Relaxed surfaces of NiGa7Si8O28 (P1)

Miller indices refer to the conventional cell with roughly a = 6.5 Å, b = 10.5 Å, c = 8.0 Å, alpha = 109.4°, beta = 99.0°, gamma = 104.3°. A slab's termination, or an adsorbate's site, needn't be the most stable one. Unless it was free, the lattice is the bulk crystal's, which may come from another functional.

A (1-11) slab (21 Ga, 3 Ni, 84 O and 24 Si atoms, net moment 9 μB), relaxed in r2SCAN with the first 44 atoms held:
132
Lattice="10.9133 0 0 5.2867 9.5492 0 0 0 27.0129" pbc="T T F"
O 7.392 0.447 11.63
O 6.781 3.309 11.624
O 4.594 5.225 11.637
O 14.865 8.06 11.636
Ga 3.31 0.247 11.905
Ga 11.726 1.992 11.897
Ga 11.409 5.016 11.879
Ni 8.953 6.792 11.908
O 10.223 1.012 12.125
O 4.893 1.112 12.121
O 12.995 5.861 12.123
O 7.435 5.827 12.188
Si 6.23 0.56 12.798
Si 7.247 4.355 12.809
Si 3.426 5.324 12.803
Si 15.34 9.126 12.807
O 2.273 1.518 13.035
O 11.127 3.512 13.036
O 10.386 6.299 13.029
O 8.316 8.311 13.046
O 3.172 3.898 13.495
O 8.614 3.901 13.508
O 5.791 8.664 13.514
O 11.247 8.691 13.503
O 6.833 1.53 13.98
O 6.099 4.301 13.983
O 4.018 6.294 13.99
O 14.193 9.08 13.984
Si 2.884 2.488 14.208
Si 9.986 3.457 14.217
Si 10.977 7.282 14.22
Si 7.173 8.23 14.216
O 4.219 1.941 14.898
O 9.807 2.022 14.896
O 12.317 6.734 14.894
O 7.004 6.791 14.9
Ga 8.295 1.054 15.115
Ga 5.8 2.794 15.125
Ga 5.494 5.823 15.115
Ga 13.907 7.57 15.12
O 1.731 2.626 15.385
O 10.447 4.534 15.38
O 9.818 7.372 15.384
O 7.637 9.288 15.389
O 7.118 1.62 6.819
O 6.09 4.154 6.987
O 4.193 6.108 7.02
O 14.577 8.749 7.106
O 4.56 2.074 7.18
O 6.672 6.755 7.236
O 9.636 1.914 7.347
O 12.588 7.019 7.261
Si 6.032 2.623 7.521
Si 5.63 5.581 7.576
Si 14.133 7.253 7.604
Si 9.407 0.495 8.039
Ga 3.525 1.229 8.38
O 1.951 2.399 8.431
O 10.497 4.573 8.378
Ga 11.652 6.055 8.445
Ga 7.996 7.089 8.378
O 9.879 7.31 8.374
O 7.729 9.154 8.401
Ni 10.831 2.58 8.653
O 10.83 0.455 8.987
O 13.085 5.069 9.132
O 4.964 0.368 9.203
O 6.377 2.712 9.167
O 5.343 5.328 9.212
O 8.017 5.416 9.177
O 8.293 0.477 9.276
O 14.399 7.402 9.262
Si 9.328 4.617 9.54
Si 10.329 8.374 9.546
Si 6.542 9.265 9.531
Si 2.321 3.55 9.552
O 9.187 3.034 9.944
O 6.35 7.739 9.997
O 11.764 7.712 9.972
O 3.746 2.986 10.074
Ga 7.677 1.974 10.335
Ga 5.357 3.83 10.385
Ga 4.836 6.732 10.414
Ga 13.372 8.534 10.458
O 12.02 3.381 10.696
O 1.842 0.645 10.751
O 10.016 5.448 10.775
O 9.226 8.227 10.768
O 7.22 2.379 16.225
O 5.155 4.383 16.221
O 4.414 7.163 16.222
O 13.249 9.156 16.218
Ga 9.081 8.738 16.649
Ni 1.473 1.009 16.707
Ga 11.947 3.921 16.683
Ga 9.608 5.792 16.673
O 5.421 0.094 17.071
O 8.019 4.833 17.065
O 13.546 4.879 17.093
O 10.787 0.053 17.165
Si 7.883 3.255 17.465
Si 4.084 4.216 17.473
Si 5.047 7.998 17.503
Si 12.162 8.997 17.459
O 9.21 2.469 17.805
O 4.134 2.67 17.801
O 6.384 7.223 17.832
O 9.136 7.22 17.847
O 12.203 7.454 17.799
O 2.784 0.257 17.881
O 11.954 2.454 17.899
O 10.91 5.024 17.856
Ga 9.301 0.754 18.523
Ga 5.589 1.77 18.542
Ga 13.647 6.529 18.534
O 7.392 0.538 18.58
O 6.691 3.334 18.595
O 4.591 5.282 18.611
Ga 6.469 5.506 18.564
O 14.76 8.053 18.618
Si 3.171 0.414 19.525
Si 11.633 2.183 19.524
Si 11.269 5.17 19.506
Si 8.831 6.958 19.491
O 4.685 0.881 19.793
O 10.487 1.09 19.81
O 12.781 5.629 19.795
O 7.702 5.855 19.794
O 2.089 1.479 20.1
O 11.204 3.645 20.098
O 10.201 6.263 20.058
O 8.415 8.419 20.073

A (10-1) slab (14 Ga, 2 Ni, 56 O and 16 Si atoms, net moment 5.6 μB), relaxed in r2SCAN with the first 38 atoms held:
88
Lattice="9.4817 0 0 4.7425 9.4025 0 0 0 24.8568" pbc="T T F"
O 9.551 4.62 10.536
Ga 5.042 6.422 10.515
Ga 9.788 6.415 10.518
O 4.803 4.627 10.552
Si 12.134 8.447 10.623
Si 7.395 8.455 10.624
O 2.852 2.744 10.75
O 7.598 2.729 10.752
O 8.43 7.438 11.396
O 13.169 7.435 11.404
Si 8.634 3.748 11.513
Si 3.9 3.752 11.536
Ga 6.242 1.712 11.634
Ni 1.512 1.76 11.638
O 11.225 9.322 11.604
O 6.541 9.364 11.639
O 4.897 2.799 12.433
O 2.972 4.7 12.436
O 7.711 4.713 12.406
O 5.806 6.612 12.426
O 10.539 6.597 12.428
O 9.635 2.825 12.45
O 4.227 0.08 13.238
O 8.962 0.074 13.248
Ga 4.45 7.682 13.229
Ga 9.193 7.69 13.218
Si 6.802 5.655 13.335
Si 11.535 5.653 13.348
O 2.279 1.982 13.474
O 7.015 1.968 13.452
O 7.849 6.658 14.109
O 12.578 6.665 14.115
Si 3.315 0.956 14.221
Si 8.056 0.957 14.222
Ga 5.64 2.975 14.335
Ga 10.405 2.978 14.344
O 5.895 4.771 14.31
O 10.629 4.781 14.333
O 4.245 6.004 6.468
O 11.444 6.795 7.07
O 6.836 7.029 7.16
Ga 5.076 7.5 7.224
O 4.904 9.282 7.456
O 5.271 0.044 7.7
Si 3.143 5.864 7.679
O 3.46 1.963 7.944
O 8.062 2.016 7.961
Ga 10.297 7.735 7.986
O 2.464 4.573 8.346
Si 7.362 6.292 8.453
Si 9.083 0.911 8.566
Si 4.439 0.975 8.71
O 6.952 4.783 8.734
O 8.936 6.631 8.727
O 4.139 6.685 8.8
Ga 2.232 2.872 8.891
Ga 6.941 2.975 8.974
O 10.289 1.753 9.375
O 5.511 1.874 9.644
O 8.275 0.012 9.687
O 6.581 7.254 9.749
O 8.307 9.367 9.67
O 11.087 7.495 9.775
O 9.097 1.897 15.095
O 4.124 2.142 15.123
O 11.909 9.376 15.141
O 2.425 0.001 15.161
O 5.193 7.519 15.238
O 9.884 7.632 15.376
Ga 3.761 6.417 15.888
Ga 8.468 6.505 15.959
O 6.563 2.693 16.053
O 1.772 2.769 16.149
O 3.767 4.613 16.142
Si 6.284 8.425 16.146
Si 11.083 8.479 16.233
Si 3.35 3.101 16.407
O 8.23 4.807 16.494
Ga 9.886 1.667 16.878
O 7.272 7.439 16.912
O 12.07 7.361 16.865
Si 7.553 3.506 17.147
O 5.469 9.364 17.161
O 5.741 0.096 17.339
Ni 5.624 1.894 17.652
O 3.863 2.373 17.72
O 8.721 2.59 17.794
O 6.432 3.367 18.366

A (-111) slab (21 Ga, 3 Ni, 84 O and 24 Si atoms, net moment 7 μB), relaxed in r2SCAN with the first 52 atoms held:
132
Lattice="9.4817 0 0 -1.1704 10.852 0 0 0 28.2477" pbc="T T F"
Ga 3.868 3.22 11.607
Ga 8.614 3.216 11.613
O 1.102 8.975 11.683
O 5.848 8.998 11.695
O 2.514 4.542 11.872
O 7.256 4.541 11.864
Ga -0.273 10.288 11.946
Ga 4.492 10.295 11.952
O 7.796 7.232 12.44
O 3.629 1.684 12.535
O 8.377 1.67 12.525
O 3.049 7.231 12.451
Si 2.143 8.483 12.855
Si 6.883 8.482 12.854
O -0.117 4.327 13.178
O 4.632 4.339 13.169
O 7.887 9.747 13.173
O 3.133 9.762 13.184
Ga 3.277 5.667 13.33
Ga 8.02 5.668 13.317
O 1.678 0.151 13.647
O 6.425 0.139 13.656
Si 2.726 1.416 13.825
Si 7.46 1.401 13.807
O 1.798 2.687 14.132
O 6.537 2.684 14.1
O 1.222 8.106 14.117
O 5.97 8.091 14.121
Si 0.88 3.968 14.446
Si 5.628 3.964 14.434
O 1.923 5.228 14.606
O 6.675 5.219 14.604
Ni -0.833 10.593 14.908
Ga 3.898 10.55 14.928
O 3.723 1.039 15.078
O 8.461 1.069 15.08
O 4.046 6.457 15.071
O 8.772 6.484 15.066
Si 0.308 7.741 15.38
Si 5.048 7.734 15.384
O -0.027 3.705 15.735
O 4.722 3.684 15.721
O -0.546 9.036 15.806
O 4.138 8.981 15.797
Ga 2.701 5.921 16.306
Ga 7.437 5.925 16.3
O 5.841 0.827 16.376
O 1.105 0.85 16.388
Ga 4.466 2.14 16.638
Ga 9.231 2.148 16.645
O 1.343 7.246 16.557
O 6.083 7.247 16.565
O 2.207 6.026 6.898
O 7.15 6.133 6.862
O 2.588 8.983 7.426
O 3.989 4.052 7.589
Ga 1.453 7.496 7.615
O 8.946 4.27 7.701
O 8.297 9.367 7.707
Ga 5.906 6.825 7.91
Si 3.183 5.378 8.002
Si 8.207 5.641 8.006
O 5.841 1.62 8.443
O 1.117 1.713 8.414
O -0.271 6.902 8.35
O 4.261 6.542 8.473
Ga -0.124 2.922 8.793
Ga 4.593 2.855 8.777
O 6.238 8.256 8.977
Si 2.554 9.402 9.008
Si 7.385 9.417 9.078
O 1.717 10.757 9.166
O 6.655 10.833 9.2
O 2.281 5.148 9.337
O 7.104 5.466 9.299
O 1.702 8.029 9.423
Si 2.052 1.193 9.629
Si 6.838 1.203 9.65
O 3.188 2.37 9.932
O 7.888 2.472 9.872
O 3.788 9.423 10.075
O 5.226 3.793 10.362
Ga 0.194 7.761 10.423
Ni 4.84 7.841 10.401
O 8.385 9.098 10.351
O 0.497 3.684 10.455
Si 1.471 4.979 10.7
Si 6.253 5.059 10.675
O 1.165 0.894 10.935
O 6.034 0.949 11.012
O 0.497 6.158 11.157
O 5.389 6.268 11.179
O 6.529 9.971 16.927
O 1.901 9.949 17.162
O 7.128 4.48 17.324
O 2.224 4.573 17.39
Si 2.178 0.367 17.524
Si 6.856 0.318 17.554
O 7.893 1.561 17.842
O 3.117 1.667 17.784
O 3.528 6.988 17.797
Ga 7.028 8.483 17.756
O 8.289 7.124 17.888
Ga 2.174 8.321 17.947
O 5.217 2.844 18.325
O 0.335 3.044 18.371
Si 6.241 4.101 18.613
Si 1.368 4.296 18.721
O 6.097 0.005 18.949
O 1.54 0.124 19.009
O 5.242 5.305 19.035
O 5.732 7.873 19.05
Si 4.542 6.741 19.067
O 0.427 5.535 19.253
Si -0.343 6.964 19.323
O 0.841 8.132 19.308
Ni 3.653 2.63 19.395
O 7.656 9.609 19.425
Ga 8.437 2.447 19.481
O 3.202 8.893 19.58
O 7.183 3.653 19.852
O 2.355 3.764 19.893
Si -0.826 10.701 20.127
Si 4.255 10.059 20.205
O 3.76 6.778 20.508
Ga 1.631 9.692 20.46
O 9.041 1.166 20.566
O 8.095 7.17 20.56
Ga 6.737 8.412 20.561
O 4.186 0.063 20.859
O 5.377 9.446 21.208
O 0.068 10.031 21.305
